Relaxed structures: amorphous SiO2/HfO2 with an oxide layer of 75% Nd and 25% Ta

Each slab has the added oxide between SiO2 below and HfO2 above. Learned potentials melted, quenched and relaxed it. DFT then relaxed only its middle, for up to 12 steps.

A slab (Hf24Nd6O110Si24Ta2), relaxed in r2SCAN:
166
Lattice="10.5 0 0 0 10.5 0 0 0 29" pbc="T T F"
O 7.251 0.693 5.02
O 4.544 0.043 5.104
O 0.292 7.362 5.051
O 9.718 9.804 5.136
O 3.735 7.748 5.245
O 1.915 9.595 5.176
O 5.562 2.706 5.494
O 0.119 4.393 5.468
Si 0.486 8.895 5.62
Si 3.477 9.357 5.626
Si 5.759 1.071 5.657
Si 8.717 0.44 5.752
O 9.642 1.796 5.75
O 4.323 5.068 5.75
Si 0.344 5.976 5.947
Si 3.5 6.407 6.207
Si 5.507 4.121 6.366
O 1.92 6.02 6.425
Si 10.071 3.192 6.463
O 6.832 5.11 6.497
O 9.479 6.137 6.877
O 8.721 3.647 7.228
O 8.28 10.356 7.223
O 5.866 0.78 7.253
O 0.529 8.757 7.254
O 3.595 9.379 7.254
Si 8.234 5.179 7.364
O 4.152 6.838 7.634
O 6.113 8.684 7.64
O 0.654 3.058 7.679
O 5.189 3.599 7.874
Si 6.819 10.139 7.907
Si 4.563 8.34 8.058
O 0.574 0.648 8.251
Si 0.458 9.596 8.627
O 7.8 5.706 8.822
Si 0.249 2.079 8.967
O 7.018 0.123 9.442
Si 5.186 3.145 9.41
O 1.716 8.79 9.417
O 9.195 1.882 9.497
O 4.363 8.835 9.601
O 9.712 9.376 9.641
O 6.766 2.793 9.744
O 4.339 1.885 9.856
Si 7.709 1.531 10.049
O 4.659 4.496 10.146
O 1.133 2.51 10.233
Si 2.96 8.359 10.344
Si 7.776 6.016 10.41
O 3.416 6.837 10.692
O 8.869 7.179 10.726
O 6.228 6.439 10.858
Si 4.7 5.808 11.039
O 8.341 4.716 11.149
Si 9.491 8.621 11.076
Nd 4.785 0.394 11.435
O 7.518 1.124 11.617
O 2.881 9.38 11.629
Si 1.035 2.476 11.878
O 0.396 8.74 11.896
O 8.407 9.262 12.059
O 1.141 0.857 12.221
O 10.091 3.063 12.296
Si 1.495 9.795 12.546
O 2.144 3.429 12.569
Si 8.843 4.107 12.574
O 4.383 5.374 12.563
Si 7.593 10.451 12.78
O 6.109 9.991 13.146
O 4.023 1.464 13.167
O 7.681 3.214 13.202
O 9.21 5.268 13.632
Ta 3.057 4.707 13.767
O 1.781 5.942 13.924
O 1.853 9.438 14.028
O 8.401 0.429 14.11
Si 4.195 1.88 14.682
O 5.658 2.608 14.984
O 3.238 3.166 15.129
Nd 8.043 2.687 15.244
O 4.139 5.484 15.228
Nd 8.498 6.581 15.276
Nd 1.446 7.692 15.417
O 9.841 8.696 15.442
O 7.272 8.632 15.64
O 3.926 0.724 15.781
Nd 5.137 9.289 15.934
Ta 8.62 10.017 15.877
O 7.02 4.838 15.971
O 9.85 1.069 16.212
Hf 5.205 4.177 16.21
O 7.091 0.836 16.412
O 10.358 6.136 16.377
O 3.469 7.826 16.43
O 5.329 2.666 17.816
Nd 3.25 1.208 18.042
O 1.452 7.635 18.02
O 5.413 7.76 18.034
O 8.645 10.085 17.972
O 1.466 10.239 17.995
O 1.877 5.199 18.112
O 5.049 5.238 18.051
Hf 3.386 6.7 18.088
O 8.577 7.496 18.083
O 5.211 10.366 18.126
Hf 10.343 0.97 18.152
O 8.493 5.049 18.221
Hf 10.385 6.292 18.33
Hf 6.835 1.185 18.417
O 8.729 2.209 18.523
O 1.11 2.445 18.539
Hf 6.904 6.474 18.575
Hf 5.066 3.83 19.641
Hf 1.585 9.012 19.603
O 3.438 2.712 19.741
Hf 8.45 3.794 19.705
Hf 1.821 3.961 19.662
O 3.392 7.906 19.671
Hf 8.667 8.913 19.674
Hf 5.138 9.06 19.675
O 6.725 2.639 19.922
O 10.357 7.789 19.913
O 10.384 4.84 20.019
O 6.914 7.835 20.049
O 6.816 5.154 20.138
O 3.354 10.349 20.083
O 6.928 10.393 20.067
O 10.312 10.415 20.059
O 3.464 5.219 20.158
O 1.63 3.986 21.783
O 5.129 3.984 21.781
O 8.627 3.987 21.784
O 1.631 9.237 21.78
O 5.128 9.233 21.782
O 8.627 9.236 21.779
O 1.63 1.263 21.976
O 5.129 1.26 21.976
O 8.628 1.262 21.975
O 1.628 6.512 21.974
O 5.129 6.509 21.976
O 8.628 6.511 21.975
Hf 3.378 0.146 22.267
Hf 6.878 0.146 22.266
Hf 10.379 0.149 22.263
Hf 3.377 5.395 22.264
Hf 6.877 5.395 22.267
Hf 10.377 5.397 22.267
Hf 1.63 2.732 23.367
Hf 5.129 2.731 23.365
Hf 8.629 2.731 23.366
Hf 1.63 7.982 23.363
Hf 5.129 7.979 23.365
Hf 8.629 7.982 23.363
O 3.379 4.023 23.738
O 6.876 4.022 23.739
O 10.378 4.025 23.74
O 3.378 9.272 23.739
O 6.879 9.273 23.738
O 10.378 9.275 23.733
O 3.379 1.582 23.794
O 6.879 1.582 23.792
O 10.379 1.583 23.791
O 3.378 6.831 23.789
O 6.879 6.832 23.792
O 10.379 6.834 23.791

A slab (Hf24Nd6O110Si24Ta2), relaxed in r2SCAN:
166
Lattice="10.5 0 0 0 10.5 0 0 0 30" pbc="T T F"
O 6.674 5.241 5.491
O 9.338 4.465 5.631
O 5.724 2.921 5.735
O 8.583 6.984 5.72
O 5.652 0.36 5.864
O 3.814 4.537 5.946
O 0.932 2.723 6.007
O 0.122 8.522 5.962
O 7.84 9.416 5.958
Si 8.158 5.497 6.12
O 5.369 8.294 6.111
O 1.144 0.239 6.205
Si 5.435 4.437 6.189
O 3.397 1.702 6.298
O 3.029 6.829 6.327
Si 9.041 8.372 6.376
Si 5.002 1.686 6.481
Si 6.322 9.556 6.524
Si 0.051 3.935 6.585
Si 1.845 1.586 6.708
O 1.177 5.092 6.807
Si 1.333 9.261 6.809
Si 2.759 5.348 6.908
Si 4.019 7.942 6.943
O 2.973 9.179 6.852
O 8.157 5.403 7.748
O 5.596 4.886 7.752
O 5.412 1.902 8.026
O 9.838 3.473 7.98
O 8.956 8.503 7.998
O 6.14 9.698 8.142
O 1.737 1.59 8.327
O 4.577 7.365 8.379
O 0.969 8.95 8.366
O 3.217 5.222 8.491
Si 8.679 4.283 8.798
Si 4.744 5.787 8.805
Si 9.995 9.21 9.011
O 9.903 0.354 9.06
O 7.448 3.324 9.256
Si 6.226 2.257 9.38
Si 0.716 1.301 9.599
Si 6.279 9.834 9.77
O 6.804 0.863 9.977
O 0.531 2.812 10.248
O 9.086 4.974 10.176
O 5.062 2.888 10.323
O 5.017 5.542 10.345
O 7.325 8.682 10.432
O 9.983 8.528 10.46
O 4.841 9.625 10.502
O 1.313 0.478 10.874
O 2.806 4.12 11.12
Si 4.422 4.156 11.06
Si 8.689 8.373 11.389
Si 1.304 3.579 11.473
Si 9.287 5.223 11.737
O 8.729 6.767 11.921
O 0.36 4.841 11.965
Si 4.503 10.046 12.108
O 3.499 0.808 12.218
Si 1.866 0.88 12.395
O 5.148 4.378 12.445
O 1.464 2.463 12.634
O 8.521 9.198 12.704
O 5.988 10.219 12.68
Nd 6.134 7.819 12.79
O 8.511 4.45 12.941
O 3.905 8.708 12.852
O 8.086 1.776 13.244
O 1.35 0.045 13.653
Si 7.988 3.175 13.971
Si 5.26 4.691 14.001
O 5.675 6.199 14.335
Hf 7.597 10.48 14.252
O 6.457 3.665 14.48
O 3.836 4.364 14.643
O 6.841 8.6 14.675
Nd 2.261 8.561 14.788
O 1.39 6.381 15.167
O 6.183 0.793 15.27
O 8.874 3.263 15.298
Nd 9.867 5.387 15.385
O 0.948 3.786 15.574
O 8.964 0.067 15.722
Nd 0.298 1.333 15.747
Ta 2.553 4.705 16.072
O 3.918 9.208 16.199
Nd 5.768 7.664 16.363
O 1.447 9.935 16.444
O 8.161 6.385 16.544
Nd 5.745 2.381 16.557
O 3.432 3.11 16.693
O 3.687 6.269 16.73
Hf 2.867 9.927 17.792
O 6.86 4.076 18.028
O 1.911 4.835 18.043
O 1.846 1.389 18.072
O 7.195 8.38 18.141
O 7.185 1.242 18.192
O 2.071 7.972 18.241
O 4.433 1.161 18.288
O 9.718 1.277 18.288
O 9.58 4.708 18.325
O 9.76 8.269 18.34
Hf 8.533 6.612 18.442
O 4.564 8 18.435
Hf 8.491 10 18.516
Hf 3.194 2.859 18.71
Hf 8.398 2.929 18.735
O 4.308 4.692 18.667
Ta 3.31 6.471 18.724
O 6.997 6.346 19.724
O 1.784 9.966 19.737
Hf 0.65 1.183 19.794
Hf 5.916 4.581 19.838
Hf 0.55 4.726 19.802
Hf 0.7 8.214 19.801
Hf 5.828 1.078 19.857
Hf 5.915 8.269 19.882
O 7.165 9.971 20.043
O 1.73 3.009 20.07
O 1.861 6.359 20.072
O 7.094 2.877 20.246
O 9.785 10 20.221
O 4.547 2.811 20.298
O 9.766 2.967 20.286
O 4.526 6.48 20.338
O 9.825 6.463 20.252
O 4.652 9.9 20.324
O 5.703 4.672 21.95
O 0.461 1.177 21.959
O 5.709 1.169 21.955
O 0.454 4.686 21.956
O 0.462 8.191 21.967
O 5.711 8.167 21.958
O 3.174 4.675 22.143
O 8.426 4.681 22.15
O 3.18 1.175 22.151
O 8.43 1.176 22.155
O 3.18 8.178 22.154
O 8.432 8.18 22.162
Hf 4.29 2.926 22.432
Hf 9.54 2.93 22.436
Hf 4.294 6.424 22.433
Hf 9.544 6.43 22.446
Hf 4.295 9.926 22.438
Hf 9.548 9.93 22.45
Hf 1.707 1.179 23.544
Hf 6.956 1.173 23.543
Hf 1.706 4.679 23.539
Hf 6.952 4.674 23.538
Hf 1.712 8.18 23.549
Hf 6.957 8.173 23.546
O 0.406 2.938 23.91
O 5.655 2.925 23.909
O 0.413 6.434 23.919
O 5.659 6.418 23.912
O 0.412 9.938 23.93
O 5.66 9.922 23.916
O 2.85 2.929 23.962
O 8.097 2.927 23.961
O 2.856 6.425 23.961
O 8.102 6.423 23.971
O 2.855 9.93 23.967
O 8.102 9.927 23.973

A slab (Hf24Nd6O110Si24Ta2), relaxed in r2SCAN:
166
Lattice="10.5 0 0 0 10.5 0 0 0 30" pbc="T T F"
O 9.456 5.36 5.479
O 6.75 5.894 5.5
O 4.896 7.964 5.474
O 4.37 0.25 5.775
O 0.571 7.324 5.775
O 1.628 4.806 5.861
O 4.18 5.397 5.932
O 2.514 9.02 5.876
Si 5.356 6.507 6.093
O 6.089 2.103 6.241
O 3.513 2.834 6.22
Si 0.357 5.767 6.214
Si 4.083 9.208 6.199
O 0.042 10.028 6.229
Si 8.049 5.33 6.305
Si 1.043 8.726 6.435
Si 3.06 4.377 6.533
Si 4.574 1.642 6.593
O 7.927 3.803 6.814
O 8.487 1.21 7.01
Si 7.349 2.369 7.222
Si 9.803 0.37 7.433
O 8.207 6.273 7.626
O 5.62 6.753 7.676
O 0.142 5.611 7.835
O 4.476 9.098 7.779
O 1.114 8.47 8.027
O 0.369 1.413 8.137
O 4.504 1.344 8.197
O 2.906 4.525 8.157
Si 4.758 7.742 8.613
O 9.441 9.755 8.561
Si 9.351 6.058 8.74
O 6.78 2.412 8.758
O 3.315 7.041 8.78
Si 0.017 8.71 9.185
Si 5.529 1.665 9.426
Si 2.817 5.603 9.363
O 9.612 7.429 9.534
Si 0.741 1.733 9.682
O 9.297 4.955 9.917
O 0.785 3.29 10.028
O 5.415 8.015 10.027
O 2.192 1.111 10.102
O 1.37 5.792 10.079
O 6.002 0.397 10.292
O 4.952 2.727 10.477
O 3.717 4.962 10.534
Si 0.27 4.698 10.574
O 10.143 1.049 10.687
O 0.58 9.144 10.651
Si 4.111 3.675 11.433
O 7.211 6.88 11.604
Si 5.87 7.724 11.553
Si 2.733 1.132 11.663
Si 0.202 10.377 11.653
O 4.013 0.22 11.918
Si 5.666 0.21 11.899
O 2.935 2.708 12.041
O 0.115 4.898 12.171
O 6.157 9.181 12.264
O 4.628 7.061 12.38
O 1.492 0.435 12.486
O 4.88 4.374 12.685
O 9.689 9.872 12.828
O 6.271 1.288 12.873
Nd 8.808 7.507 12.968
O 2.564 5.549 13.053
Si 4.175 5.761 13.226
Si 1.024 5.365 13.457
O 9.798 2.197 13.561
O 0.385 6.75 13.976
Ta 9.786 0.474 14.568
O 0.873 4.19 14.59
O 7.773 6.871 14.714
Nd 6.763 2.378 14.826
Si 10.085 3.205 14.817
O 4.489 5.959 14.772
O 8.103 0.327 15.094
O 8.763 4.041 15.168
O 4.464 2.424 15.285
O 0.207 9.778 15.638
O 3.93 10.036 15.663
O 10.29 1.998 15.928
Nd 4.721 7.921 16.043
O 6.37 4.247 16.176
Nd 0.825 7.653 16.18
Hf 7.829 5.659 16.252
Ta 4.249 1.083 16.598
Nd 4.213 4.402 16.601
O 2.876 6.794 16.824
O 6.165 1.27 16.904
O 9.624 6.441 16.962
O 6.359 6.83 17.027
O 2.625 1.896 17.159
Nd 9.771 1.171 18.157
O 4.642 2.851 18.534
O 4.354 0.314 18.627
O 7.897 5.348 18.625
O 0.902 7.91 18.555
O 4.545 8.068 18.574
O 1.192 0.037 18.702
O 7.823 0.024 18.69
O 4.47 5.491 18.722
O 1.139 5.436 18.751
O 8.063 7.836 18.87
Hf 6.373 1.502 19.006
O 8.143 2.626 18.956
Hf 9.736 6.631 19.02
Hf 2.765 6.804 18.95
Hf 6.258 6.852 19.058
Hf 2.54 1.517 19.15
O 0.7 2.598 19.254
Hf 4.546 4.086 20.226
Hf 7.851 4.129 20.228
Hf 4.484 9.42 20.204
Hf 1.165 4.199 20.293
Hf 0.944 9.299 20.262
Hf 8.051 9.319 20.271
O 2.749 8.23 20.388
O 6.211 2.946 20.535
O 2.853 3.001 20.507
O 9.827 8.044 20.548
O 6.189 8.266 20.514
O 9.73 5.145 20.603
O 9.753 0.128 20.664
O 6.176 0.269 20.675
O 2.812 5.521 20.703
O 6.264 5.483 20.677
O 2.777 0.226 20.759
O 1.004 4.303 22.377
O 4.511 4.304 22.379
O 8.005 4.301 22.381
O 1.004 9.553 22.377
O 4.514 9.553 22.378
O 8.005 9.552 22.381
O 1.003 1.577 22.57
O 4.506 1.578 22.572
O 8.003 1.576 22.578
O 1.006 6.828 22.569
O 4.508 6.828 22.573
O 8.006 6.827 22.575
Hf 2.756 0.464 22.861
Hf 6.255 0.461 22.866
Hf 9.753 0.462 22.864
Hf 2.756 5.714 22.861
Hf 6.257 5.711 22.865
Hf 9.755 5.713 22.863
Hf 1.005 3.048 23.959
Hf 4.506 3.048 23.962
Hf 8.005 3.047 23.964
Hf 1.007 8.298 23.96
Hf 4.509 8.298 23.962
Hf 8.008 8.297 23.964
O 2.754 4.34 24.331
O 6.255 4.338 24.338
O 9.754 4.34 24.335
O 2.757 9.59 24.33
O 6.256 9.588 24.34
O 9.756 9.59 24.337
O 2.754 1.9 24.385
O 6.253 1.897 24.392
O 9.756 1.899 24.389
O 6.257 7.147 24.391
O 9.759 7.149 24.387
O 2.756 7.15 24.387

A slab (Hf24Nd6O110Si24Ta2), relaxed in r2SCAN:
166
Lattice="10.5 0 0 0 10.5 0 0 0 30" pbc="T T F"
O 3.771 7.743 5.481
O 9.585 5.311 5.585
O 9.465 2.635 5.707
O 9.933 0.17 5.759
O 1.26 6.575 5.758
O 5.697 9.625 5.762
O 1.648 9.165 5.859
O 7.476 1.032 6.122
O 9.752 8.157 6.138
Si 2.315 7.725 6.177
Si 10.224 6.617 6.323
O 6.062 6.858 6.252
Si 5.131 8.196 6.268
Si 9.016 1.282 6.475
O 4.958 1.707 6.458
Si 9.757 3.975 6.513
Si 0.182 9.459 6.475
Si 6.038 0.501 6.585
O 5.662 4.224 6.827
O 0.708 3.971 7.23
Si 4.71 3.021 7.396
O 3.136 3.356 7.424
Si 5.891 5.716 7.426
O 8.655 4.036 7.701
O 2.402 7.455 7.787
O 4.741 8.423 7.839
O 9.818 6.382 7.894
O 6.136 0.165 8.144
O 9.345 1.273 8.096
O 0.458 9.829 8.051
Si 1.774 3.389 8.295
O 4.539 5.926 8.318
O 7.151 5.95 8.415
Si 8.667 5.42 8.535
Si 3.788 7.325 8.594
O 1.317 1.88 8.726
Si 0.189 0.711 8.885
O 5.104 2.772 8.941
Si 5.821 10.424 9.675
O 1.907 4.034 9.778
O 4.225 10.277 9.801
O 9.246 5.081 9.983
O 3.53 7.821 10.142
O 10.137 0.406 10.335
Si 5.131 2.545 10.531
O 6.204 1.262 10.572
O 6.619 9.288 10.565
Si 3.557 9.286 10.898
O 3.598 2.39 10.965
Si 2.232 3.271 11.235
O 2.181 9.934 11.379
Si 8.892 5.115 11.541
O 5.873 3.521 11.577
O 7.434 5.823 11.61
Nd 8.658 1.248 11.718
O 1.19 2.037 11.673
O 8.685 3.562 12.117
Si 6.213 9.184 12.19
O 4.588 9.276 12.169
O 2.262 4.426 12.32
Si 1.489 0.563 12.358
O 9.95 5.744 12.555
O 0.041 10.324 12.829
O 6.541 7.806 12.937
O 7.043 10.38 12.931
Si 6.73 6.215 13.006
Si 5.436 3.746 13.177
O 5.335 5.408 13.231
O 4.288 2.778 13.617
O 2.229 0.797 13.739
Nd 1.292 5.738 13.858
O 8.882 1.807 14.087
Si 0.042 9.3 14.146
O 6.735 3.476 14.204
Ta 8.803 3.824 14.164
O 7.805 5.78 14.187
O 1.095 8.085 14.189
O 9.001 8.885 14.427
O 0.145 3.74 14.53
Hf 7.734 0.148 14.979
Nd 3.922 1.114 15.18
O 3.777 9.152 15.407
O 6.28 1.39 15.529
O 6.771 9.044 15.536
O 0.36 10.166 15.483
Nd 0.176 1.861 15.997
O 10.276 6.09 15.994
Nd 8.208 7.205 15.988
O 4.493 3.699 16.084
O 8.463 3.727 16.069
O 5.234 6.581 16.136
Hf 6.55 3.193 16.373
O 2.311 5.851 16.424
Nd 1.89 8.787 16.541
O 8.694 0.721 16.717
Hf 5.185 8.603 16.67
O 2.192 0.998 16.861
Ta 4.283 5.276 17.062
Si 0.815 5.81 17.216
O 5.005 0.027 17.289
O 6.039 4.618 17.853
O 6.997 7.914 17.936
O 3.709 8.034 18.001
O 0.647 4.476 18.119
O 0.593 7.198 18.108
O 6.98 2.269 18.245
O 0.073 1.822 18.489
O 3.806 2.394 18.534
Hf 8.633 0.883 18.716
Hf 2.135 1.128 18.827
O 3.421 5.23 18.75
Hf 5.33 1.009 18.916
O 1.511 9.676 19.004
O 9.26 9.572 19.14
O 6.927 10.443 19.545
O 8.82 4.677 19.673
O 3.756 0.054 19.756
Hf 10.403 3.512 19.792
Hf 0.19 8.273 19.793
Hf 7.301 8.468 19.786
Hf 7.019 3.876 19.87
Hf 3.56 8.557 19.9
Hf 3.898 3.812 20.029
O 1.886 2.619 20.33
O 8.849 2.197 20.351
O 5.501 4.932 20.422
O 8.929 7.436 20.443
O 5.413 7.891 20.369
O 5.484 2.401 20.466
O 1.956 7.486 20.49
O 0.159 3.544 22.067
O 3.665 3.543 22.061
O 7.163 3.545 22.064
O 0.164 8.795 22.077
O 3.666 8.796 22.077
O 7.167 8.798 22.078
O 0.163 1.017 22.264
O 3.664 1.016 22.263
O 7.164 1.017 22.271
O 0.165 6.269 22.265
O 3.665 6.269 22.26
O 7.164 6.272 22.265
Hf 1.914 2.133 22.547
Hf 5.414 2.132 22.549
Hf 8.913 2.135 22.553
Hf 1.915 7.386 22.558
Hf 5.415 7.387 22.557
Hf 8.915 7.387 22.559
Hf 3.664 4.796 23.645
Hf 7.162 4.796 23.649
Hf 0.164 4.798 23.651
Hf 7.164 10.049 23.664
Hf 0.164 10.051 23.66
Hf 3.663 10.05 23.66
O 1.915 3.505 24.016
O 5.413 3.502 24.018
O 8.91 3.504 24.024
O 1.914 8.757 24.031
O 5.415 8.754 24.033
O 8.917 8.757 24.034
O 1.914 0.7 24.081
O 5.41 0.698 24.085
O 8.915 0.7 24.085
O 1.916 5.945 24.078
O 5.412 5.944 24.078
O 8.914 5.945 24.079

A slab (Hf24Nd6O110Si24Ta2), relaxed in r2SCAN:
166
Lattice="10.5 0 0 0 10.5 0 0 0 30" pbc="T T F"
O 0.125 0.099 5.433
O 0.422 7.996 5.491
O 2.744 9.601 5.64
O 8.546 9.056 5.737
O 8.246 1.367 5.858
Si 1.164 9.407 5.899
O 7.656 3.997 6.042
O 8.871 6.288 6.001
Si 9.131 0.048 6.14
Si 9.46 7.758 6.221
O 4.395 0.877 6.59
O 6.388 6.367 6.577
O 4.925 8.612 6.655
Si 7.792 2.586 6.847
Si 7.702 5.45 6.776
Si 3.871 9.848 6.825
O 3.899 6.18 7.298
Si 5.206 7.167 7.338
O 3.931 3.467 7.401
O 6.352 2.299 7.501
O 1.158 9.436 7.511
Si 4.771 2.083 7.633
O 9.299 10.493 7.77
O 9.624 7.905 7.856
O 8.867 2.793 8.059
Si 3.706 4.853 8.233
Si 10.282 9.322 8.317
O 7.91 5.144 8.382
O 3.472 9.816 8.413
O 2.251 5.004 8.932
O 5.641 7.363 8.903
O 4.45 1.598 9.146
Si 8.786 3.986 9.169
O 10.217 4.727 9.227
O 4.77 5 9.509
Si 4.035 0.11 9.692
O 0.045 9.387 9.906
Si 1.022 5.11 10.08
Si 5.226 6.464 10.174
O 5.367 10.017 10.446
O 8.138 3.373 10.46
O 1.33 6.596 10.638
O 2.826 0.226 10.75
O 9.409 1.024 10.76
O 3.963 7.232 10.869
O 6.468 6.301 11.2
Si 10.161 10.161 11.265
Si 8.369 2.08 11.383
O 0.524 4.287 11.491
Si 2.644 6.635 11.635
O 6.996 1.321 11.655
Si 5.864 0.178 11.85
O 3.026 5.148 12.044
O 9.079 9.281 12.127
O 0.864 0.103 12.271
O 6.431 3.917 12.322
Si 2.778 0.497 12.364
O 4.567 0.97 12.412
Si 7.042 5.378 12.426
O 8.701 5.375 12.444
Nd 4.261 3.393 12.461
O 9.183 2.735 12.654
Si 9.887 4.288 12.667
O 2.143 7.535 12.864
O 6.556 9.629 12.882
O 2.37 1.952 12.987
Si 8.099 9.503 13.404
O 3.075 9.859 13.475
O 6.503 5.979 13.863
Nd 0.372 1.678 14.047
Si 2.369 8.546 14.093
O 8.667 0.326 14.233
O 10.491 4.148 14.171
O 4.738 3.951 14.608
O 8.238 8.389 14.588
O 0.969 8.988 14.803
Si 6.07 4.842 14.99
O 7.376 3.912 15.257
O 3.206 7.885 15.309
Hf 9.631 9.25 15.807
Nd 7.226 1.577 15.947
O 0.09 0.62 16.125
O 5.533 10.089 16.103
O 5.479 5.643 16.281
O 2.829 1.842 16.35
Nd 9.48 4.748 16.36
Nd 3.642 4.102 16.746
O 10.458 7.723 16.741
Nd 6.235 7.776 16.766
O 5.253 2.204 16.874
Hf 1.901 8.071 16.886
Ta 4.263 0.541 17.052
O 2.538 10.022 17.055
O 8.675 2.768 17.154
O 0.952 3.221 17.209
O 8.332 9.941 17.19
O 8.019 6.247 17.297
Ta 1.252 1.401 17.442
O 2.484 6.152 17.371
O 4.678 7.775 18.674
O 4.829 0.336 18.781
O 10.04 1.165 18.872
O 4.237 4.741 18.949
O 9.763 4.714 18.915
O 7.15 8.227 18.872
O 1.861 8.185 19.036
O 2.042 0.991 19.123
Hf 8.604 2.825 19.103
Hf 3.228 6.514 19.225
O 9.553 8.037 19.198
Hf 8.319 6.338 19.264
Hf 8.458 9.843 19.273
O 7.37 1.282 19.379
O 7.207 4.211 19.462
Hf 5.755 8.147 20.445
Hf 5.665 0.859 20.517
Hf 5.554 4.642 20.476
O 1.688 6.149 20.534
Hf 0.499 7.936 20.501
Hf 0.711 1.316 20.556
O 1.687 3.055 20.645
Hf 0.492 4.568 20.592
O 6.839 6.388 20.62
O 7.072 9.769 20.782
O 10.091 9.88 20.886
O 4.942 2.75 20.957
O 9.649 2.801 20.96
O 9.687 6.307 21.031
O 4.389 6.41 21.002
O 4.497 9.751 21.073
O 0.434 1.066 22.668
O 5.682 1.065 22.656
O 0.434 4.568 22.669
O 5.682 4.572 22.661
O 0.435 8.063 22.668
O 5.682 8.064 22.658
O 3.153 4.568 22.849
O 3.155 1.065 22.854
O 8.407 1.066 22.858
O 8.408 4.567 22.858
O 3.152 8.062 22.855
O 8.406 8.066 22.861
Hf 4.271 2.817 23.136
Hf 9.524 2.816 23.149
Hf 4.273 6.316 23.141
Hf 4.27 9.814 23.138
Hf 9.524 6.318 23.152
Hf 9.522 9.816 23.15
Hf 1.69 1.064 24.249
Hf 6.933 1.065 24.243
Hf 1.69 4.565 24.25
Hf 6.936 4.566 24.246
Hf 6.932 8.065 24.247
Hf 1.688 8.063 24.253
O 0.394 2.816 24.623
O 5.64 2.817 24.61
O 0.392 6.322 24.629
O 5.638 6.324 24.619
O 0.395 9.817 24.622
O 5.639 9.817 24.611
O 2.837 2.818 24.666
O 8.081 2.816 24.67
O 2.837 6.311 24.672
O 8.08 6.314 24.674
O 2.838 9.812 24.671
O 8.081 9.816 24.674
